Relaxed surfaces of ScBO3 (Cmcm)

Miller indices refer to the conventional cell with roughly a = 10.8 Å, b = 6.2 Å, c = 8.5 Å. A slab's termination, or an adsorbate's site, needn't be the most stable one. Unless it was free, the lattice is the bulk crystal's, which may come from another functional.

A (110) slab (12 B, 36 O and 12 Sc atoms), relaxed in r2SCAN:
60
Lattice="6.218 0 0 0 8.5162 0 0 0 24.9636" pbc="T T F"
O 0.174 2.129 7.417
B 1.448 2.129 7.914
O 0.69 6.387 7.925
O 4.37 5.144 8.029
O 4.37 7.63 8.029
O 1.998 0.904 8.226
O 1.998 3.354 8.226
Sc 0.05 4.299 8.197
Sc 0.05 8.475 8.197
B 3.909 6.387 8.275
B 1.27 6.387 9.226
O 2.822 6.387 9.19
Sc 3.116 0.016 9.729
O 5.288 0.872 9.721
O 5.288 3.386 9.721
Sc 3.116 4.242 9.729
O 0.976 5.148 9.92
O 0.976 7.626 9.92
B 4.934 2.129 10.301
O 3.449 2.129 10.376
O 4.04 5.096 11.414
O 4.04 7.678 11.414
O 1.894 0.883 11.591
B 2.582 2.129 11.592
O 5.565 2.129 11.643
O 1.894 3.375 11.591
Sc 0.037 4.264 11.592
Sc 0.037 8.511 11.592
B 4.364 6.387 11.993
O 5.851 6.387 12.131
O 3.421 2.129 12.832
B 4.908 2.129 12.971
O 3.707 6.387 13.32
Sc 3.017 0.006 13.372
Sc 3.017 4.253 13.372
O 1.16 5.141 13.372
B 0.472 6.387 13.372
O 1.16 7.633 13.372
O 5.232 0.838 13.55
O 5.232 3.42 13.55
O 5.823 6.387 14.588
B 4.338 6.387 14.663
O 2.078 0.89 15.044
O 2.078 3.368 15.044
Sc 6.157 4.274 15.235
O 3.984 5.13 15.242
O 3.984 7.644 15.242
Sc 6.157 8.501 15.235
B 1.784 2.129 15.738
O 0.232 2.129 15.774
B 5.363 2.129 16.688
O 1.056 5.162 16.738
O 1.056 7.612 16.738
Sc 3.004 0.041 16.767
Sc 3.004 4.217 16.767
O 4.902 0.886 16.934
O 4.902 3.372 16.934
O 2.364 2.129 17.039
B 1.606 6.387 17.049
O 2.881 6.387 17.547

A (100) slab (12 B, 36 O and 12 Sc atoms), relaxed in r2SCAN with the first 24 atoms held:
60
Lattice="6.1997 0 0 0 8.5162 0 0 0 24.4524" pbc="T T F"
O 4.057 0.88 10.902
O 4.057 3.378 10.902
O 2.143 5.138 10.902
O 2.143 7.636 10.902
Sc 0 0 10.99
Sc 0 4.258 10.99
B 4.4 2.129 11.495
B 1.8 6.387 11.495
O 5.889 2.129 11.612
O 0.311 6.387 11.612
Sc 3.1 0 12.84
O 1.197 0.842 12.84
B 0.525 2.129 12.84
O 3.762 2.129 12.84
O 1.197 3.416 12.84
Sc 3.1 4.258 12.84
O 5.003 5.1 12.84
O 2.438 6.387 12.84
B 5.674 6.387 12.84
O 5.003 7.674 12.84
O 5.889 2.129 14.068
O 0.311 6.387 14.068
B 4.4 2.129 14.186
B 1.8 6.387 14.186
O 0.66 2.129 7.39
O 5.539 6.387 7.39
O 4.338 0.882 7.533
O 4.338 3.376 7.533
O 1.861 5.14 7.533
O 1.861 7.634 7.533
Sc 0 0 7.694
Sc 0 4.258 7.694
B 3.881 2.129 7.774
B 2.318 6.387 7.774
B 1.241 2.129 8.671
O 2.791 2.129 8.684
O 3.409 6.387 8.684
B 4.959 6.387 8.671
Sc 3.1 0 9.271
Sc 3.1 4.258 9.271
O 0.949 0.886 9.381
O 0.949 3.372 9.381
O 5.251 5.144 9.381
O 5.251 7.63 9.381
Sc 0 0 14.761
O 4.058 0.878 14.768
O 4.058 3.38 14.768
Sc 0 4.258 14.761
O 2.142 5.136 14.768
O 2.142 7.638 14.768
Sc 3.1 0 16.321
O 1.109 0.906 16.276
O 1.109 3.352 16.276
Sc 3.1 4.258 16.321
O 5.091 5.164 16.276
O 5.091 7.61 16.276
B 1.648 2.129 16.576
B 4.552 6.387 16.576
O 2.936 2.129 17.072
O 3.264 6.387 17.072

A (310) slab (24 B, 72 O and 24 Sc atoms), relaxed in r2SCAN:
120
Lattice="8.5162 0 0 0 10.7487 0 0 0 26.8127" pbc="T T F"
O 0.803 3.563 7.655
O 3.455 3.563 7.655
O 0.89 0.24 7.819
O 3.368 0.24 7.819
B 2.129 10.45 7.813
O 0.884 7.097 7.9
O 3.375 7.097 7.9
B 2.129 7.617 7.87
O 2.129 9.039 8.009
B 2.129 3.643 8.22
O 6.387 5.891 8.322
O 6.387 8.41 8.296
Sc 0.126 1.908 8.777
Sc 4.133 1.908 8.777
Sc 4.334 5.405 8.788
Sc 8.441 5.405 8.788
Sc 4.416 8.908 8.831
Sc 8.358 8.908 8.831
O 2.129 2.383 9.143
O 2.129 4.857 9.078
B 6.387 7.139 9.078
O 6.387 1.826 9.317
O 5.14 10.614 9.725
O 7.634 10.614 9.725
O 5.103 3.739 9.757
O 7.672 3.739 9.757
O 5.152 7.175 9.889
O 7.622 7.175 9.889
B 6.387 0.476 10.015
B 6.387 3.151 10.051
B 2.129 4.956 10.541
B 2.129 2.28 10.608
O 0.875 8.93 10.634
O 3.383 8.93 10.634
O 0.834 1.686 10.905
O 3.424 1.686 10.905
O 0.87 5.541 10.901
O 3.388 5.541 10.901
O 2.129 3.612 11.23
B 2.129 8.943 11.324
O 6.387 0.614 11.508
O 6.387 3.034 11.528
Sc 4.278 0.003 11.827
Sc 8.497 0.003 11.827
Sc 4.275 7.165 11.783
Sc 8.499 7.165 11.783
Sc 4.27 3.651 11.919
Sc 8.504 3.651 11.919
O 2.129 7.728 12.188
O 2.129 10.18 12.155
B 6.387 1.815 12.37
O 6.387 7.204 12.506
O 5.143 5.269 12.824
O 7.632 5.269 12.824
O 5.102 9.123 12.796
O 7.673 9.123 12.796
O 5.137 1.812 13.052
O 7.637 1.812 13.052
B 6.387 8.546 13.145
B 6.387 5.865 13.168
B 2.129 10.311 13.645
B 2.129 7.63 13.667
O 0.879 3.616 13.761
O 3.379 3.616 13.761
O 0.885 0.159 13.988
O 3.373 0.159 13.988
O 0.844 7.053 14.016
O 3.415 7.053 14.016
O 2.129 8.972 14.307
B 2.129 3.612 14.443
O 6.387 8.448 14.625
O 6.387 5.996 14.657
Sc 0.012 1.776 14.893
Sc 4.246 1.776 14.893
Sc 0.02 5.424 14.985
Sc 4.239 5.424 14.985
Sc 0.017 9.011 15.03
Sc 4.241 9.011 15.03
O 2.129 2.393 15.284
O 2.129 4.813 15.305
B 6.387 7.233 15.488
O 6.387 1.816 15.582
O 5.092 3.741 15.908
O 7.682 3.741 15.908
O 5.128 10.635 15.912
O 7.646 10.635 15.912
B 6.387 3.148 16.204
O 5.133 7.246 16.179
O 7.641 7.246 16.179
B 6.387 0.471 16.271
B 2.129 2.276 16.762
B 2.129 4.951 16.798
O 0.894 9.001 16.924
O 3.364 9.001 16.924
O 0.844 1.688 17.056
O 3.414 1.688 17.056
O 0.882 5.562 17.088
O 3.376 5.562 17.088
O 2.129 3.601 17.496
O 6.387 0.57 17.734
O 6.387 3.044 17.67
B 2.129 9.037 17.735
Sc 0.075 0.022 18.025
Sc 4.183 0.022 18.025
Sc 4.384 3.519 18.036
Sc 8.391 3.519 18.036
Sc 0.158 7.268 17.981
Sc 4.1 7.268 17.981
O 2.129 7.766 18.516
O 2.129 10.285 18.491
B 6.387 1.785 18.593
O 6.387 7.137 18.804
B 6.387 8.559 18.943
O 5.142 9.079 18.912
O 7.633 9.079 18.912
O 5.148 5.187 18.994
O 7.626 5.187 18.994
B 6.387 5.726 19
O 5.062 1.864 19.158
O 7.713 1.864 19.158
